Relaxed structures from a DFT study of GaMe3 adsorbed on bare cubic TaN(100), distorted

They can include metastable forms and reference structures, such as a clean host or a free molecule. Learned potentials proposed many of the starting structures, and made any amorphous part.

A slab (3 C, 1 Ga, 9 H, 48 N and 48 Ta atoms), relaxed in r2SCAN+rVV10 with the first 32 atoms held:
109
Lattice="12.4087 0 0 0 12.4087 0 0 0 26" pbc="T T F"
N 0 0 5
N 3.102 0 5
N 6.204 0 5
N 9.306 0 5
Ta 1.551 1.551 5
Ta 4.653 1.551 5
Ta 7.755 1.551 5
Ta 10.858 1.551 5
N 0 3.102 5
N 3.102 3.102 5
N 6.204 3.102 5
N 9.306 3.102 5
Ta 1.551 4.653 5
Ta 4.653 4.653 5
Ta 7.755 4.653 5
Ta 10.858 4.653 5
N 0 6.204 5
N 3.102 6.204 5
N 6.204 6.204 5
N 9.306 6.204 5
Ta 1.551 7.755 5
Ta 4.653 7.755 5
Ta 7.755 7.755 5
Ta 10.858 7.755 5
N 0 9.306 5
N 3.102 9.306 5
N 6.204 9.306 5
N 9.306 9.306 5
Ta 1.551 10.858 5
Ta 4.653 10.858 5
Ta 7.755 10.858 5
Ta 10.858 10.858 5
Ta 2.957 0.003 7.114
N 4.648 1.373 7.123
N 10.813 1.382 7.1
N 1.556 1.723 7.14
N 7.739 1.761 7.078
Ta 3.24 3.101 7.123
N 7.739 4.443 7.079
N 1.556 4.48 7.14
N 4.647 4.83 7.123
N 10.813 4.821 7.1
Ta 2.957 6.201 7.113
N 4.646 7.586 7.149
N 10.806 7.563 7.102
N 1.569 7.928 7.137
N 7.831 7.929 7.101
Ta 3.26 9.306 7.105
N 1.57 10.685 7.138
N 7.831 10.684 7.101
N 4.646 11.027 7.149
N 10.805 11.05 7.102
Ta 6.358 0 7.218
Ta 9.096 0.041 7.171
Ta 9.483 3.102 7.168
Ta 12.238 3.102 7.183
Ta 0.088 6.208 7.22
Ta 6.358 6.204 7.219
Ta 9.096 6.162 7.17
Ta 6.13 9.306 7.218
Ta 9.541 9.306 7.155
Ta 12.271 9.307 7.181
Ta 0.087 12.404 7.22
Ta 6.073 3.102 7.285
Ta 1.433 1.43 9.237
Ta 11.033 1.42 9.223
Ta 4.717 1.649 9.219
Ta 4.718 4.555 9.22
Ta 1.433 4.774 9.237
Ta 11.033 4.785 9.222
Ta 1.432 7.643 9.241
Ta 10.984 7.67 9.224
Ta 4.781 7.879 9.246
Ta 7.632 7.856 9.219
Ta 4.781 10.733 9.246
Ta 7.632 10.756 9.219
Ta 10.984 10.943 9.224
Ta 1.432 10.969 9.241
Ta 7.66 1.493 9.251
Ta 7.66 4.711 9.25
N 3.109 9.306 9.345
N 9.346 9.306 9.347
N 3.08 3.102 9.371
N 9.359 3.102 9.384
N 3.093 6.215 9.357
N 9.295 6.239 9.379
N 3.093 12.398 9.357
N 9.295 12.374 9.38
N 0.032 3.102 9.489
N 6.128 6.234 9.538
N 0.038 9.306 9.537
N 6.127 12.378 9.535
N 6.237 3.102 9.645
N 0.009 6.224 9.969
N 6.223 9.306 9.96
N 0.009 12.389 9.969
H 7.164 0.862 11.338
H 7.17 5.333 11.344
Ga 9.048 3.1 11.386
C 7.969 1.428 11.837
C 7.984 4.779 11.84
H 8.686 0.679 12.178
H 11.366 2.198 12.182
H 11.378 3.96 12.198
H 8.704 5.534 12.162
C 10.754 3.082 12.385
H 7.434 1.831 12.705
H 7.462 4.386 12.72
H 10.507 3.073 13.451

A slab (3 C, 1 Ga, 9 H, 48 N and 48 Ta atoms), relaxed in r2SCAN+rVV10 with the first 32 atoms held:
109
Lattice="12.4087 0 0 0 12.4087 0 0 0 26" pbc="T T F"
N 0 0 5
N 3.102 0 5
N 6.204 0 5
N 9.306 0 5
Ta 1.551 1.551 5
Ta 4.653 1.551 5
Ta 7.755 1.551 5
Ta 10.858 1.551 5
N 0 3.102 5
N 3.102 3.102 5
N 6.204 3.102 5
N 9.306 3.102 5
Ta 1.551 4.653 5
Ta 4.653 4.653 5
Ta 7.755 4.653 5
Ta 10.858 4.653 5
N 0 6.204 5
N 3.102 6.204 5
N 6.204 6.204 5
N 9.306 6.204 5
Ta 1.551 7.755 5
Ta 4.653 7.755 5
Ta 7.755 7.755 5
Ta 10.858 7.755 5
N 0 9.306 5
N 3.102 9.306 5
N 6.204 9.306 5
N 9.306 9.306 5
Ta 1.551 10.858 5
Ta 4.653 10.858 5
Ta 7.755 10.858 5
Ta 10.858 10.858 5
N 4.577 1.378 7.101
N 10.838 1.377 7.137
N 1.603 1.743 7.103
N 7.763 1.72 7.149
Ta 9.452 3.104 7.113
N 1.594 4.484 7.1
N 7.762 4.476 7.123
N 10.851 4.825 7.139
N 4.67 4.863 7.077
Ta 9.169 6.205 7.123
N 4.668 7.545 7.079
N 10.852 7.584 7.14
N 1.596 7.922 7.1
N 7.761 7.933 7.123
Ta 9.451 9.303 7.114
N 1.603 10.664 7.102
N 7.761 10.688 7.149
N 4.577 11.031 7.101
N 10.838 11.029 7.138
Ta 9.147 12.407 7.105
Ta 0.136 -0.001 7.182
Ta 2.867 0 7.155
Ta 6.277 -0.001 7.218
Ta 3.311 3.144 7.172
Ta 6.051 3.102 7.219
Ta 12.32 3.097 7.219
Ta 0.17 6.204 7.184
Ta 2.925 6.203 7.168
Ta 3.312 9.264 7.17
Ta 6.05 9.306 7.219
Ta 12.321 9.31 7.22
Ta 6.336 6.205 7.284
Ta 4.776 1.449 9.22
Ta 7.627 1.427 9.246
Ta 1.424 1.637 9.224
Ta 10.977 1.662 9.24
Ta 1.375 4.522 9.222
Ta 10.975 4.533 9.236
Ta 7.69 4.752 9.219
Ta 7.689 7.657 9.219
Ta 1.374 7.886 9.223
Ta 10.975 7.876 9.237
Ta 10.977 10.746 9.241
Ta 1.425 10.772 9.224
Ta 4.777 10.959 9.219
Ta 7.628 10.981 9.246
N 3.062 0 9.347
N 9.299 0 9.345
Ta 4.745 4.593 9.25
Ta 4.749 7.813 9.251
N 3.113 3.066 9.382
N 9.316 3.091 9.356
N 3.049 6.204 9.385
N 9.328 6.204 9.37
N 3.113 9.341 9.379
N 9.316 9.318 9.357
N 12.371 0 9.538
N 6.281 3.072 9.537
N 12.376 6.204 9.489
N 6.28 9.337 9.537
N 6.168 6.202 9.643
N 6.186 -0.001 9.961
N 12.399 3.082 9.968
N 12.4 9.326 9.969
H 5.24 3.97 11.34
H 5.239 8.44 11.34
Ga 3.359 6.204 11.387
C 4.428 4.527 11.838
C 4.432 7.878 11.839
H 3.709 3.773 12.165
H 1.03 5.329 12.181
H 1.04 7.092 12.198
H 3.714 8.63 12.173
C 1.652 6.205 12.385
H 4.955 4.921 12.714
H 4.963 7.481 12.712
H 1.898 6.191 13.451

A slab (3 C, 1 Ga, 9 H, 48 N and 48 Ta atoms), relaxed in r2SCAN+rVV10 with the first 32 atoms held:
109
Lattice="12.4087 0 0 0 12.4087 0 0 0 26" pbc="T T F"
N 0 0 5
N 3.102 0 5
N 6.204 0 5
N 9.306 0 5
Ta 1.551 1.551 5
Ta 4.653 1.551 5
Ta 7.755 1.551 5
Ta 10.858 1.551 5
N 0 3.102 5
N 3.102 3.102 5
N 6.204 3.102 5
N 9.306 3.102 5
Ta 1.551 4.653 5
Ta 4.653 4.653 5
Ta 7.755 4.653 5
Ta 10.858 4.653 5
N 0 6.204 5
N 3.102 6.204 5
N 6.204 6.204 5
N 9.306 6.204 5
Ta 1.551 7.755 5
Ta 4.653 7.755 5
Ta 7.755 7.755 5
Ta 10.858 7.755 5
N 0 9.306 5
N 3.102 9.306 5
N 6.204 9.306 5
N 9.306 9.306 5
Ta 1.551 10.858 5
Ta 4.653 10.858 5
Ta 7.755 10.858 5
Ta 10.858 10.858 5
Ta 9.162 0.003 7.114
N 4.609 1.383 7.1
N 10.852 1.374 7.123
N 7.76 1.723 7.14
N 1.535 1.762 7.078
Ta 9.444 3.102 7.123
N 1.535 4.444 7.079
N 7.761 4.481 7.14
N 4.608 4.822 7.1
N 10.851 4.831 7.123
Ta 9.161 6.201 7.113
N 4.601 7.563 7.102
N 10.85 7.587 7.148
N 1.627 7.929 7.101
N 7.774 7.928 7.137
Ta 9.465 9.308 7.105
N 1.627 10.684 7.101
N 7.774 10.686 7.137
N 10.851 11.027 7.149
N 4.601 11.05 7.102
Ta 0.154 0 7.219
Ta 2.893 0.042 7.171
Ta 3.279 3.102 7.168
Ta 6.033 3.102 7.184
Ta 0.153 6.205 7.218
Ta 2.892 6.163 7.171
Ta 6.292 6.209 7.219
Ta 3.337 9.307 7.155
Ta 6.067 9.306 7.182
Ta 12.335 9.307 7.218
Ta 6.292 12.404 7.22
Ta 12.277 3.103 7.284
Ta 4.829 1.419 9.223
Ta 7.637 1.43 9.236
Ta 1.458 1.492 9.25
Ta 10.922 1.649 9.22
Ta 10.922 4.554 9.219
Ta 4.829 4.784 9.223
Ta 7.637 4.774 9.236
Ta 7.636 7.644 9.24
Ta 4.78 7.669 9.224
Ta 1.428 7.856 9.219
Ta 10.985 7.88 9.246
Ta 10.986 10.735 9.247
Ta 1.428 10.757 9.22
Ta 4.78 10.943 9.224
Ta 7.637 10.969 9.24
Ta 1.454 4.71 9.251
N 3.142 9.306 9.347
N 9.314 9.307 9.345
N 3.155 3.103 9.385
N 9.284 3.102 9.37
N 3.09 6.239 9.379
N 9.296 6.215 9.357
N 3.091 12.373 9.38
N 9.298 12.398 9.358
N 6.237 3.102 9.489
N 12.331 6.235 9.535
N 6.243 9.306 9.538
N 12.333 12.379 9.539
N 0.034 3.1 9.644
N 6.214 6.224 9.969
N 0.018 9.306 9.96
N 6.214 12.388 9.968
H 0.975 0.87 11.344
H 0.947 5.336 11.34
Ga 2.844 3.11 11.387
C 1.786 1.428 11.842
C 1.76 4.78 11.836
H 2.507 0.676 12.165
H 5.181 2.27 12.2
H 5.154 4.033 12.179
H 2.474 5.534 12.17
C 4.55 3.144 12.385
H 1.26 1.818 12.721
H 1.233 4.376 12.708
H 4.303 3.155 13.451

A slab (3 C, 1 Ga, 9 H, 48 N and 48 Ta atoms), relaxed in rev-vdW-DF2 with the first 32 atoms held:
109
Lattice="12.4534 0 0 0 12.4534 0 0 0 26.0936" pbc="T T F"
N 0 0 5.018
N 3.113 0 5.018
N 6.226 0 5.018
N 9.339 0 5.018
Ta 1.557 1.557 5.018
Ta 4.67 1.557 5.018
Ta 7.783 1.557 5.018
Ta 10.897 1.557 5.018
N 0 3.113 5.018
N 3.113 3.113 5.018
N 6.226 3.113 5.018
N 9.339 3.113 5.018
Ta 1.557 4.67 5.018
Ta 4.67 4.67 5.018
Ta 7.783 4.67 5.018
Ta 10.897 4.67 5.018
N 0 6.226 5.018
N 3.113 6.226 5.018
N 6.226 6.226 5.018
N 9.339 6.226 5.018
Ta 1.557 7.783 5.018
Ta 4.67 7.783 5.018
Ta 7.783 7.783 5.018
Ta 10.897 7.783 5.018
N 0 9.339 5.018
N 3.113 9.339 5.018
N 6.226 9.339 5.018
N 9.339 9.339 5.018
Ta 1.557 10.897 5.018
Ta 4.67 10.897 5.018
Ta 7.783 10.897 5.018
Ta 10.897 10.897 5.018
N 10.867 1.388 7.135
N 7.784 1.751 7.119
N 7.785 4.475 7.119
N 10.867 4.838 7.135
N 10.864 7.602 7.141
N 7.832 7.957 7.143
N 7.833 10.722 7.143
N 10.863 11.078 7.142
Ta 2.982 0 7.162
Ta 6.373 0.004 7.245
Ta 9.153 0.023 7.197
N 4.67 1.387 7.151
N 1.566 1.724 7.162
Ta 3.249 3.113 7.167
Ta 9.513 3.113 7.196
Ta 12.304 3.113 7.214
N 1.566 4.503 7.162
N 4.67 4.839 7.152
Ta 0.097 6.23 7.244
Ta 2.983 6.227 7.162
Ta 6.373 6.222 7.246
Ta 9.154 6.203 7.197
N 4.669 7.622 7.172
N 1.567 7.947 7.164
Ta 3.251 9.34 7.152
Ta 9.546 9.34 7.18
Ta 12.324 9.34 7.22
N 1.567 10.732 7.164
N 4.668 11.058 7.172
Ta 0.097 12.45 7.244
Ta 6.114 3.113 7.288
Ta 6.137 9.34 7.251
Ta 11.054 1.444 9.256
Ta 1.464 1.456 9.272
Ta 7.69 1.506 9.301
Ta 4.716 1.639 9.263
Ta 4.716 4.587 9.263
Ta 7.69 4.72 9.3
Ta 1.465 4.771 9.272
Ta 11.054 4.783 9.256
Ta 1.462 7.696 9.279
Ta 11.001 7.726 9.266
Ta 7.69 7.845 9.258
Ta 4.767 7.881 9.279
Ta 4.767 10.799 9.279
Ta 7.691 10.835 9.259
Ta 1.462 10.984 9.279
Ta 11.001 10.954 9.266
N 3.085 3.114 9.426
N 9.402 3.113 9.44
N 3.116 6.24 9.423
N 9.324 6.251 9.432
N 3.108 9.34 9.41
N 9.385 9.34 9.408
N 3.116 12.44 9.422
N 9.325 12.429 9.431
N 0.024 3.113 9.533
N 6.158 6.256 9.569
N 0.028 9.34 9.584
N 6.158 12.425 9.569
N 6.24 3.113 9.65
N 6.255 9.34 9.84
N 0.006 6.249 9.895
N 0.006 12.431 9.894
H 7.147 0.863 11.387
H 7.151 5.366 11.38
Ga 9.058 3.113 11.47
C 7.962 1.423 11.893
C 7.956 4.798 11.893
H 8.683 0.666 12.232
H 8.675 5.551 12.245
H 11.364 2.224 12.333
H 11.368 4.003 12.322
C 10.747 3.116 12.52
H 7.425 1.832 12.767
H 7.405 4.387 12.757
H 10.473 3.123 13.587

A slab (3 C, 1 Ga, 9 H, 48 N and 48 Ta atoms), relaxed in vdW-DF2 with the first 32 atoms held:
109
Lattice="12.7711 0 0 0 12.7711 0 0 0 26.7592" pbc="T T F"
N 0 0 5.146
N 3.193 0 5.146
N 6.385 0 5.146
N 9.578 0 5.146
Ta 1.596 1.596 5.146
Ta 4.789 1.596 5.146
Ta 7.981 1.596 5.146
Ta 11.175 1.596 5.146
N 0 3.193 5.146
N 3.193 3.193 5.146
N 6.385 3.193 5.146
N 9.578 3.193 5.146
Ta 1.596 4.789 5.146
Ta 4.789 4.789 5.146
Ta 7.981 4.789 5.146
Ta 11.175 4.789 5.146
N 0 6.385 5.146
N 3.193 6.385 5.146
N 6.385 6.385 5.146
N 9.578 6.385 5.146
Ta 1.596 7.981 5.146
Ta 4.789 7.981 5.146
Ta 7.981 7.981 5.146
Ta 11.175 7.981 5.146
N 0 9.578 5.146
N 3.193 9.578 5.146
N 6.385 9.578 5.146
N 9.578 9.578 5.146
Ta 1.596 11.175 5.146
Ta 4.789 11.175 5.146
Ta 7.981 11.175 5.146
Ta 11.175 11.175 5.146
N 11.124 1.415 7.31
N 8.018 1.806 7.313
Ta 3.345 3.188 7.321
N 8.018 4.576 7.313
N 11.124 4.972 7.311
Ta 3.064 6.412 7.321
N 11.112 7.79 7.317
N 8.049 8.159 7.318
Ta 3.325 9.57 7.32
N 8.049 10.994 7.318
N 11.111 11.368 7.316
Ta 3.061 12.757 7.321
Ta 6.549 0.005 7.424
Ta 9.337 0.021 7.383
N 4.775 1.412 7.353
N 1.622 1.761 7.368
Ta 9.802 3.193 7.39
Ta 12.605 3.194 7.399
N 1.628 4.631 7.365
N 4.769 4.969 7.353
Ta 6.55 6.375 7.425
Ta 9.338 6.363 7.382
N 4.794 7.819 7.385
N 1.6 8.161 7.385
Ta 9.825 9.579 7.372
Ta 12.614 9.58 7.405
N 1.608 10.997 7.382
N 4.784 11.331 7.381
Ta 6.303 3.19 7.482
Ta 0.083 6.399 7.472
Ta 6.313 9.575 7.483
Ta 0.083 12.76 7.471
Ta 1.463 1.445 9.543
Ta 11.368 1.449 9.512
Ta 4.91 1.738 9.544
Ta 4.912 4.645 9.543
Ta 1.464 4.941 9.541
Ta 11.369 4.936 9.513
Ta 11.326 7.879 9.53
Ta 7.842 8.106 9.525
Ta 7.842 11.046 9.524
Ta 11.327 11.278 9.53
Ta 7.834 1.649 9.551
N 3.229 3.192 9.599
Ta 7.836 4.733 9.55
N 3.154 6.398 9.601
N 9.573 6.387 9.585
Ta 1.458 7.845 9.561
Ta 4.941 8.126 9.563
N 3.24 9.577 9.603
N 9.602 9.577 9.591
Ta 4.941 11.026 9.561
Ta 1.458 11.312 9.559
N 3.153 12.759 9.601
N 9.574 12.769 9.585
N 0.055 3.193 9.748
N 9.626 3.191 9.686
N 6.326 6.399 9.786
N 0.041 9.579 9.803
N 6.325 12.753 9.784
N 6.332 3.191 10.222
N 0.002 6.399 10.296
N 6.41 9.577 10.293
N 0.002 12.757 10.297
H 7.466 0.978 11.789
H 7.473 5.395 11.793
Ga 9.371 3.187 11.868
C 8.295 1.46 12.324
C 8.301 4.915 12.33
H 9.016 0.676 12.559
H 11.743 2.284 12.633
H 11.755 4.056 12.639
H 9.022 5.699 12.564
C 11.147 3.174 12.848
H 7.818 1.804 13.248
H 7.823 4.572 13.254
H 10.904 3.171 13.915

A slab (48 N and 48 Ta atoms), relaxed in vdW-DF2 with the first 32 atoms held:
96
Lattice="12.7711 0 0 0 12.7711 0 0 0 26.7592" pbc="T T F"
N 0 0 5.146
N 3.193 0 5.146
N 6.385 0 5.146
N 9.578 0 5.146
Ta 1.596 1.596 5.146
Ta 4.789 1.596 5.146
Ta 7.981 1.596 5.146
Ta 11.175 1.596 5.146
N 0 3.193 5.146
N 3.193 3.193 5.146
N 6.385 3.193 5.146
N 9.578 3.193 5.146
Ta 1.596 4.789 5.146
Ta 4.789 4.789 5.146
Ta 7.981 4.789 5.146
Ta 11.175 4.789 5.146
N 0 6.385 5.146
N 3.193 6.385 5.146
N 6.385 6.385 5.146
N 9.578 6.385 5.146
Ta 1.596 7.981 5.146
Ta 4.789 7.981 5.146
Ta 7.981 7.981 5.146
Ta 11.175 7.981 5.146
N 0 9.578 5.146
N 3.193 9.578 5.146
N 6.385 9.578 5.146
N 9.578 9.578 5.146
Ta 1.596 11.175 5.146
Ta 4.789 11.175 5.146
Ta 7.981 11.175 5.146
Ta 11.175 11.175 5.146
Ta 3.113 0.121 7.331
N 11.124 1.428 7.331
N 8.032 1.764 7.331
Ta 3.271 3.071 7.331
N 8.043 4.581 7.323
N 11.111 4.995 7.324
Ta 3.12 6.515 7.333
N 11.123 7.811 7.328
N 8.034 8.152 7.328
Ta 3.264 9.448 7.332
N 8.044 10.969 7.324
N 11.113 11.383 7.323
N 4.872 1.43 7.388
N 1.513 1.763 7.389
Ta 9.819 3.205 7.377
Ta 12.59 3.224 7.407
N 1.649 4.689 7.355
N 4.737 4.893 7.355
Ta 6.568 6.356 7.408
Ta 9.337 6.371 7.377
N 4.879 7.82 7.387
N 1.505 8.144 7.388
Ta 9.82 9.592 7.377
Ta 12.587 9.608 7.407
N 1.648 11.07 7.354
N 4.735 11.273 7.354
Ta 6.567 12.74 7.405
Ta 9.337 12.758 7.378
Ta 0.052 0.017 7.507
Ta 6.333 3.175 7.507
Ta 0.05 6.401 7.509
Ta 6.336 9.563 7.508
Ta 11.32 1.497 9.55
Ta 7.837 1.696 9.55
Ta 4.933 4.629 9.543
Ta 7.832 4.661 9.545
Ta 1.452 4.949 9.543
Ta 11.325 4.922 9.546
Ta 11.316 7.887 9.548
Ta 7.84 8.076 9.548
Ta 4.933 11.014 9.542
Ta 7.831 11.041 9.546
Ta 1.452 11.335 9.543
Ta 11.324 11.304 9.544
N 3.158 0.005 9.602
N 9.57 0.005 9.59
Ta 1.45 1.461 9.575
Ta 4.935 1.731 9.574
N 3.228 3.188 9.601
N 9.588 3.187 9.59
N 3.16 6.389 9.601
N 9.566 6.388 9.594
Ta 1.45 7.848 9.574
Ta 4.934 8.116 9.574
N 3.225 9.574 9.601
N 9.591 9.576 9.593
N 0.036 3.213 9.791
N 6.349 6.367 9.793
N 0.036 9.597 9.792
N 6.35 12.751 9.789
N 12.752 0.009 10.295
N 6.405 3.183 10.293
N 12.751 6.398 10.295
N 6.405 9.566 10.293
